Relaxed structures: R-3 Zn2SiO4(11-20) on Fm-3m PbTe(100)

2 cells of Zn2SiO4(11-20) on 7 of PbTe(100), with [1-102] along [01-3]; the film is strained by +3.1% and −3.6% in the plane and +0.4% along its normal. The learned potential PET-MAD placed the film on the substrate, for up to three pairs of terminations. DFT then relaxed up to 6 Å on each side of the interface, with the rest of the substrate held and the rest of the film rigid, and the same atoms of each slab alone.

The interface (144 O, 49 Pb, 36 Si, 49 Te and 72 Zn atoms), relaxed in r2SCAN+rVV10:
350
Lattice="4.6017 9.2034 0 -13.8051 4.6017 0 0 0 56" pbc="T T F"
Te -6.907 2.303 6.817
Te -2.306 2.303 6.817
Te -11.509 6.905 6.817
Te -6.907 6.905 6.817
Te -2.306 6.905 6.817
Te 2.296 6.905 6.817
Te -6.907 11.506 6.817
Pb -0.006 0.011 6.967
Pb -9.209 4.613 6.967
Pb -4.607 4.613 6.967
Pb -0.006 4.613 6.967
Pb -9.209 9.214 6.967
Pb -4.607 9.214 6.967
Pb -0.006 9.214 6.967
Pb -6.9 2.302 9.94
Pb -2.298 2.302 9.94
Pb -11.501 6.903 9.94
Pb -6.9 6.903 9.94
Pb -2.298 6.903 9.94
Pb 2.304 6.903 9.94
Pb -6.9 11.505 9.94
Te -9.204 4.597 10.039
Te -4.602 4.597 10.039
Te 0 4.597 10.039
Te -9.204 9.199 10.039
Te -4.602 9.199 10.039
Te 0 9.199 10.039
Te -9.204 13.801 10.039
Pb 0 0 13.332
Te -6.902 2.301 13.332
Te -2.301 2.301 13.332
Pb -9.203 4.602 13.332
Pb -4.602 4.602 13.332
Pb 0 4.602 13.332
Te -11.504 6.902 13.332
Te -6.902 6.902 13.332
Te -2.301 6.902 13.332
Te 2.301 6.902 13.332
Pb -9.203 9.203 13.332
Pb -4.602 9.203 13.332
Pb 0 9.203 13.332
Te -6.902 11.504 13.332
Te 0 0 16.586
Pb -6.902 2.301 16.586
Pb -2.301 2.301 16.586
Te -9.203 4.602 16.586
Te -4.602 4.602 16.586
Te 0 4.602 16.586
Pb -11.504 6.902 16.586
Pb -6.902 6.902 16.586
Pb -2.301 6.902 16.586
Pb 2.301 6.902 16.586
Te -9.203 9.203 16.586
Te -4.602 9.203 16.586
Te 0 9.203 16.586
Pb -6.902 11.504 16.586
Pb 0 0 19.84
Te -6.902 2.301 19.84
Te -2.301 2.301 19.84
Pb -9.203 4.602 19.84
Pb -4.602 4.602 19.84
Pb 0 4.602 19.84
Te -11.504 6.902 19.84
Te -6.902 6.902 19.84
Te -2.301 6.902 19.84
Te 2.301 6.902 19.84
Pb -9.203 9.203 19.84
Pb -4.602 9.203 19.84
Pb 0 9.203 19.84
Te -6.902 11.504 19.84
Pb -2.317 2.324 22.943
Pb 2.213 6.863 22.926
Pb -6.997 2.337 22.963
Te -0.015 4.606 22.961
Pb -6.96 6.94 22.953
Te 4.505 9.189 23.013
Te 0.048 9.254 23.028
Te -9.17 4.613 23.13
Pb -11.525 6.898 23.08
Te -9.226 9.182 23.126
Te -4.594 9.248 23.099
Pb -6.873 11.484 23.105
Pb -2.272 6.96 23.195
Te -4.583 4.663 23.603
Te -11.895 6.588 26.055
Te -7.111 11.255 26.145
Pb -9.298 13.396 26.103
Te -1.973 7.241 26.219
Pb 0.011 4.667 26.5
Pb -0.244 9.766 26.538
Pb -9.507 8.346 26.631
Pb -4.159 5.02 26.72
Pb -4.151 9.805 26.885
Te -6.715 3.131 27.154
Pb -9.91 4.125 27.282
Te 2.569 6.172 27.325
Te -2.006 1.756 27.605
Te -6.125 7.416 27.616
O -0.7 4.551 28.535
O -5.132 11.29 28.524
O -9.575 7.164 28.815
O -0.377 9.366 28.821
O -3.047 8.956 28.938
O -12.111 6.243 29.1
Zn -0.161 1.65 29.508
Zn -7.847 7.545 29.606
Zn 1.332 9.931 29.594
Zn -4.774 8.398 29.658
Zn -6.783 3.146 29.799
Si -10.855 6.929 29.818
Si -1.697 9.266 29.77
Zn 2.372 5.504 29.862
Si -0.642 4.64 30.116
Si -5.207 11.466 30.124
O -8.632 3.324 30.546
O -5.433 4.401 30.635
O 0.541 5.66 30.605
O -11.118 8.34 30.613
O -1.818 10.643 30.65
O -6.689 12.061 30.588
O -0.425 3.14 30.748
Zn -3.58 3.937 30.717
O -2.126 5.124 30.696
Zn -8.175 10.888 30.733
O -10.027 11.307 30.689
O 1.9 8.529 30.833
O -5.063 9.981 30.79
O -0.09 0.09 30.854
O -7.289 6.215 30.917
O -1.411 8.102 30.893
O -7.978 8.98 30.949
O -3.421 2.068 31.011
O -10.469 5.868 31.028
O -4.659 6.953 30.98
Zn -11.957 4.617 31.319
Zn 0.36 7.43 31.339
Si 3.413 8.177 31.336
Zn -8.781 5.057 31.386
Si -5.782 5.83 31.383
Zn -2.744 6.826 31.427
Zn -11.017 8.051 32.536
Si -3.358 1.953 32.637
Zn -0.289 2.716 32.608
Si -7.959 8.854 32.588
Zn -1.801 10.343 32.555
Zn -4.904 9.603 32.67
O -5.742 5.631 33
O 3.456 7.987 32.962
O -3.687 3.506 33.119
O -9.117 7.853 33.144
O -8.278 10.421 33.059
O -1.858 1.654 33.174
O -12.333 6.756 33.193
O 0.433 7.004 33.228
O -6.474 8.537 33.16
O -3.124 9.039 33.176
O 0.087 10.144 33.177
O -11.879 4.222 33.273
O -8.744 4.686 33.258
O -2.662 6.494 33.334
O -6.97 2.737 33.543
O -0.423 4.447 33.545
O 2.24 5.074 33.524
O -5.041 11.352 33.546
Zn -10.056 10.872 33.824
Si -8.483 3.232 33.925
Zn -5.457 3.925 33.86
Zn -2.322 4.692 33.91
Si 0.719 5.552 33.91
Zn -6.95 11.638 33.896
Si -12.103 5.513 34.24
Si -2.899 7.814 34.24
Zn -9.048 6.255 34.329
Zn -5.962 7.062 34.314
Zn 0.156 8.556 34.329
Zn 3.242 9.363 34.314
O 0.339 0.705 35.118
O -4.263 7.607 35.118
O -10.796 5.849 35.176
O -1.593 8.15 35.176
O -7.491 6.608 35.436
O 1.713 8.909 35.436
O -8.548 3.491 35.533
O 0.656 5.792 35.533
O -5.242 4.255 35.791
O -9.844 11.157 35.791
O -2.572 4.796 35.852
O -7.174 11.698 35.852
Zn -6.99 3.85 36.638
Zn 2.214 6.151 36.638
Si -3.937 4.589 36.73
Zn -0.874 5.345 36.655
Si -8.539 11.492 36.73
Zn -5.476 12.248 36.655
Zn 0.117 0.805 37.055
Zn -10.585 6.156 37.121
Si -7.543 6.85 37.058
Zn -4.484 7.708 37.055
Zn -1.381 8.457 37.121
Si 1.661 9.151 37.058
O -1.792 1.041 37.435
O -6.394 7.944 37.435
O -9.055 7.331 37.473
O 0.149 9.632 37.473
O -4.178 5.902 37.662
O -12.353 6.639 37.73
O -3.149 8.94 37.73
O -8.779 12.805 37.662
O -3.709 3.362 37.783
O -0.381 3.878 37.842
O -7.259 5.408 37.758
O 1.945 7.709 37.758
O -8.31 10.264 37.783
O -4.983 10.78 37.842
O 2.262 4.588 37.854
O -2.34 11.49 37.854
O -10.297 4.44 37.978
O -1.094 6.74 37.978
Zn -1.933 2.786 38.307
Zn -6.535 9.689 38.307
Zn -5.045 2.074 38.365
Si 1.123 3.513 38.357
Zn -9.646 8.976 38.365
Si -3.478 10.415 38.357
Si -10.262 4.29 39.599
Zn -7.204 5.016 39.649
Zn -4.092 5.727 39.592
Si -1.059 6.591 39.599
Zn 2 7.316 39.649
Zn -8.694 12.63 39.592
O 1.16 3.365 39.979
O -3.442 10.268 39.979
O -8.758 3.929 40.115
O -2.196 5.513 40.1
O 0.446 6.23 40.115
O -6.798 12.416 40.1
O -1.877 2.393 40.198
O -5.429 4.44 40.174
O -10.595 5.763 40.229
O -1.391 8.064 40.229
O -6.479 9.296 40.198
O -10.031 11.343 40.174
O -4.963 1.898 40.295
O -9.565 8.801 40.295
O -0.083 0.468 40.483
O -7.347 6.761 40.519
O -4.685 7.371 40.483
O 1.856 9.062 40.519
Zn -12.364 6.251 40.833
Zn -3.16 8.552 40.833
Si -1.596 0.95 40.897
Zn -9.257 6.995 40.901
Si -6.198 7.853 40.897
Zn -0.054 9.296 40.901
Si -5.2 3.212 41.227
Si -9.802 10.115 41.227
Zn -2.145 3.954 41.316
Zn 0.941 4.761 41.301
Zn -6.747 10.856 41.316
Zn -3.661 11.664 41.301
O -6.564 3.006 42.105
O 2.64 5.306 42.105
O -3.893 3.549 42.163
O -8.495 10.451 42.163
O -0.588 4.308 42.422
O -5.19 11.21 42.422
O -1.645 1.19 42.52
O -6.247 8.092 42.52
O -12.145 6.556 42.778
O -9.475 7.097 42.839
O -2.941 8.856 42.778
O -0.271 9.398 42.839
Zn -0.087 1.549 43.625
Zn -7.777 7.646 43.642
Zn -4.689 8.452 43.625
Zn 1.427 9.947 43.642
Si -10.839 6.89 43.717
Si -1.636 9.191 43.717
Si -0.608 4.543 44.039
Si -5.209 11.446 44.039
Zn -6.717 3.02 44.064
Zn -3.594 3.806 44.119
Zn 2.486 5.321 44.064
Zn -8.196 10.708 44.119
O -8.619 3.307 44.281
O 0.584 5.608 44.281
O -2.107 5.014 44.54
O -6.708 11.916 44.54
O -7.212 6.1 44.647
O 1.991 8.4 44.647
O -10.603 5.602 44.676
O -1.4 7.903 44.676
O -11.007 8.152 44.71
O -1.804 10.453 44.71
O -0.324 3.11 44.763
O -5.372 4.252 44.818
O -4.599 6.849 44.81
O -4.926 10.012 44.763
O -9.973 11.155 44.818
O -9.201 13.752 44.81
O -3.371 2.095 45.039
O -7.973 8.997 45.039
Zn -8.797 5.068 45.075
Zn 0.407 7.369 45.075
Si -5.75 5.791 45.259
Si 3.453 8.092 45.259
Zn -11.901 4.423 45.458
Zn -2.698 6.724 45.458
Si -3.265 1.88 46.662
Zn -0.147 2.777 46.667
Zn -10.809 7.76 46.669
Si -7.867 8.783 46.662
Zn -4.749 9.68 46.667
Zn -1.606 10.061 46.669
O -9.006 4.449 46.824
O 0.198 6.75 46.824
O -5.844 5.651 46.902
O -12.277 6.519 46.949
O 3.359 7.952 46.902
O -3.074 8.82 46.949
O -1.723 1.627 47.103
O -6.324 8.53 47.103
O -6.948 2.628 47.213
O 2.255 4.929 47.213
O -8.9 7.63 47.181
O 0.303 9.931 47.181
Zn -5.48 3.803 47.289
Zn -10.082 10.706 47.289
O -3.617 3.362 47.365
O -11.965 4.058 47.38
O -2.762 6.358 47.38
O -8.219 10.265 47.365
Zn -2.143 4.62 47.667
Zn -6.744 11.523 47.667
Si -8.347 3.312 47.795
O -0.269 4.367 47.836
Si 0.857 5.612 47.795
O -4.871 11.27 47.836
Zn -5.482 7.073 48.066
Zn 3.722 9.374 48.066
Si -12.04 5.495 48.254
Si -2.836 7.796 48.254
Zn -8.997 5.749 48.384
Zn 0.207 8.05 48.384
O -10.734 5.986 48.996
O -1.53 8.286 48.996
O -7.995 4.213 49.082
O 1.208 6.514 49.082
O -13.374 5.386 49.152
O -4.171 7.686 49.152

The strained slab of R-3 Zn2SiO4(11-20) alone (144 O, 36 Si and 72 Zn atoms), relaxed in r2SCAN+rVV10:
252
Lattice="4.6017 9.2034 0 -13.8051 4.6017 0 0 0 33.6" pbc="T T F"
O -9.569 6.996 6.635
O -0.365 9.296 6.635
O -1.143 3.578 6.707
O -5.746 10.479 6.709
O -12.209 6.384 6.819
O -3.006 8.685 6.82
Zn -0.145 2.044 7.41
Zn -4.747 8.946 7.41
Si -10.9 6.909 7.536
Si -1.696 9.209 7.537
Zn -8.254 7.628 7.708
Zn 0.95 9.928 7.708
O -8.869 3.445 7.934
O 0.334 5.745 7.935
Si -0.791 4.497 7.98
Si -5.392 11.4 7.981
Zn -6.996 3.198 8.092
Zn 2.208 5.499 8.092
O -5.52 4.442 8.427
O -10.985 8.362 8.384
O -1.781 10.663 8.384
O -10.122 11.345 8.427
Zn -3.656 4.011 8.511
Zn -8.257 10.914 8.51
O -0.241 0.183 8.604
O -2.189 5.186 8.559
O -4.843 7.085 8.604
O -6.791 12.089 8.559
O -7.416 6.178 8.682
O 1.788 8.479 8.682
O -3.29 2.154 8.864
O -10.656 5.91 8.864
O -1.453 8.21 8.864
O -7.892 9.057 8.864
O -0.12 3.375 8.963
O -4.721 10.277 8.963
Zn -12.129 4.662 9.104
Zn -8.987 5.023 9.114
Si -5.873 5.926 9.122
Zn -2.925 6.962 9.104
Zn 0.217 7.324 9.115
Si 3.331 8.227 9.122
Zn -11.039 7.973 10.31
Zn -1.835 10.274 10.309
Si -3.385 2.014 10.507
Si -7.987 8.917 10.507
Zn -0.339 2.733 10.702
O -5.763 5.71 10.743
O 3.441 8.011 10.743
Zn -4.941 9.635 10.702
O -3.763 3.559 10.939
O -8.365 10.461 10.94
O -8.804 4.694 11.015
O 0.4 6.995 11.015
O -9.138 7.863 10.965
O 0.065 10.164 10.965
O -1.924 1.705 11.123
O -11.933 4.256 11.062
O -2.729 6.557 11.062
O -12.34 6.806 11.104
O -6.526 8.607 11.123
O -3.137 9.107 11.104
O -7.027 2.784 11.238
O 2.176 5.085 11.238
O -0.517 4.499 11.497
O -5.118 11.401 11.497
Si -8.525 3.259 11.739
Zn -5.541 3.994 11.656
Zn -2.418 4.787 11.711
Si 0.679 5.56 11.739
Zn -10.143 10.896 11.656
Zn -7.02 11.69 11.711
Si -12.099 5.515 12.062
Zn -5.958 7.064 12.136
Si -2.896 7.816 12.062
Zn 3.245 9.365 12.136
Zn -9.044 6.257 12.152
Zn 0.159 8.557 12.152
O 0.342 0.707 12.94
O -4.259 7.609 12.94
O -10.792 5.851 12.998
O -1.589 8.152 12.998
O -7.487 6.61 13.258
O 1.716 8.911 13.258
O -8.544 3.493 13.355
O 0.659 5.794 13.355
O -5.239 4.257 13.613
O -9.84 11.159 13.613
O -2.568 4.798 13.674
O -7.17 11.7 13.674
Zn -6.986 3.852 14.46
Zn -0.871 5.347 14.477
Zn 2.217 6.153 14.46
Zn -5.472 12.25 14.477
Si -3.933 4.591 14.552
Si -8.535 11.494 14.552
Zn 0.121 0.807 14.877
Zn -10.581 6.158 14.943
Si -7.539 6.852 14.88
Zn -4.481 7.71 14.877
Zn -1.378 8.458 14.943
Si 1.664 9.153 14.88
O -1.789 1.043 15.257
O -9.051 7.333 15.295
O -6.39 7.946 15.257
O 0.152 9.634 15.295
O -4.174 5.904 15.484
O -8.776 12.806 15.484
O -3.705 3.364 15.605
O -7.255 5.41 15.58
O -12.349 6.641 15.552
O 1.948 7.711 15.58
O -3.146 8.942 15.552
O -8.307 10.266 15.605
O -0.377 3.88 15.664
O 2.265 4.59 15.676
O -4.979 10.782 15.664
O -2.336 11.492 15.676
O -10.294 4.441 15.8
O -1.09 6.742 15.8
Zn -1.929 2.788 16.129
Zn -6.531 9.691 16.129
Zn -5.041 2.075 16.187
Si 1.127 3.515 16.179
Zn -9.643 8.978 16.187
Si -3.475 10.417 16.179
Si -10.258 4.292 17.421
Zn -4.089 5.729 17.414
Si -1.055 6.593 17.421
Zn -8.691 12.632 17.414
Zn -7.2 5.017 17.471
Zn 2.003 7.318 17.471
O 1.164 3.367 17.801
O -3.438 10.27 17.801
O -8.754 3.931 17.938
O -2.193 5.515 17.922
O 0.449 6.232 17.938
O -6.795 12.418 17.922
O -1.874 2.395 18.02
O -5.426 4.442 17.996
O -6.475 9.297 18.02
O -10.027 11.345 17.996
O -4.96 1.9 18.117
O -10.591 5.765 18.051
O -1.388 8.066 18.051
O -9.561 8.803 18.117
O -0.079 0.47 18.305
O -7.344 6.763 18.341
O -4.681 7.373 18.305
O 1.86 9.063 18.341
Si -1.593 0.952 18.719
Zn -12.36 6.253 18.655
Zn -9.254 6.997 18.724
Si -6.194 7.854 18.719
Zn -3.157 8.553 18.655
Zn -0.05 9.298 18.724
Si -5.197 3.214 19.049
Si -9.798 10.117 19.049
Zn -2.142 3.956 19.138
Zn 0.945 4.763 19.123
Zn -6.743 10.858 19.138
Zn -3.657 11.666 19.123
O -6.56 3.007 19.927
O 2.643 5.308 19.927
O -3.89 3.55 19.985
O -8.492 10.453 19.985
O -0.585 4.309 20.244
O -5.186 11.212 20.244
O -1.642 1.192 20.342
O -6.243 8.094 20.342
O -12.141 6.558 20.6
O -2.938 8.858 20.6
O -9.471 7.099 20.661
O -0.268 9.4 20.661
Zn -0.084 1.551 21.447
Zn -4.685 8.454 21.447
Si -10.836 6.892 21.539
Zn -7.773 7.648 21.464
Si -1.632 9.193 21.539
Zn 1.43 9.949 21.464
Zn -6.714 3.022 21.886
Zn -3.591 3.808 21.941
Si -0.604 4.545 21.861
Zn 2.49 5.323 21.886
Zn -8.192 10.71 21.941
Si -5.206 11.447 21.861
O -8.616 3.309 22.102
O 0.588 5.61 22.102
O -2.103 5.016 22.362
O -6.705 11.918 22.362
O -10.599 5.604 22.498
O -7.209 6.101 22.469
O -1.396 7.905 22.498
O -11.004 8.154 22.532
O 1.995 8.402 22.469
O -1.8 10.455 22.532
O -0.321 3.112 22.585
O -5.368 4.254 22.64
O -4.596 6.851 22.632
O -4.922 10.014 22.585
O -9.97 11.156 22.64
O -9.197 13.754 22.632
O -3.367 2.097 22.861
Zn -8.793 5.07 22.898
Zn 0.41 7.371 22.898
O -7.969 8.999 22.861
Si -5.747 5.793 23.081
Si 3.457 8.094 23.081
Zn -11.898 4.425 23.28
Zn -2.694 6.726 23.28
Si -3.262 1.882 24.484
Zn -0.144 2.779 24.489
Zn -10.806 7.762 24.491
Si -7.863 8.784 24.484
Zn -4.746 9.682 24.489
Zn -1.602 10.062 24.491
O -9.002 4.451 24.646
O 0.201 6.752 24.646
O -5.841 5.653 24.724
O 3.363 7.953 24.724
O -12.274 6.521 24.77
O -3.07 8.822 24.77
O -1.719 1.629 24.925
O -6.321 8.532 24.925
O -6.944 2.63 25.035
O 2.259 4.931 25.035
O -8.896 7.632 25.003
O 0.307 9.933 25.003
Zn -5.477 3.805 25.111
Zn -10.078 10.708 25.111
O -3.614 3.364 25.187
O -11.962 4.059 25.202
O -2.758 6.36 25.202
O -8.215 10.267 25.187
Zn -2.139 4.622 25.489
Zn -6.741 11.525 25.489
Si -8.343 3.313 25.617
Si 0.86 5.614 25.617
O -0.266 4.369 25.658
O -4.867 11.271 25.658
Zn -5.478 7.075 25.888
Zn 3.725 9.376 25.888
Si -12.036 5.497 26.076
Si -2.833 7.798 26.076
Zn -8.993 5.751 26.206
Zn 0.21 8.052 26.206
O -10.73 5.987 26.818
O -1.527 8.288 26.818
O -7.992 4.215 26.904
O 1.212 6.516 26.904
O -13.371 5.387 26.974
O -4.167 7.688 26.974
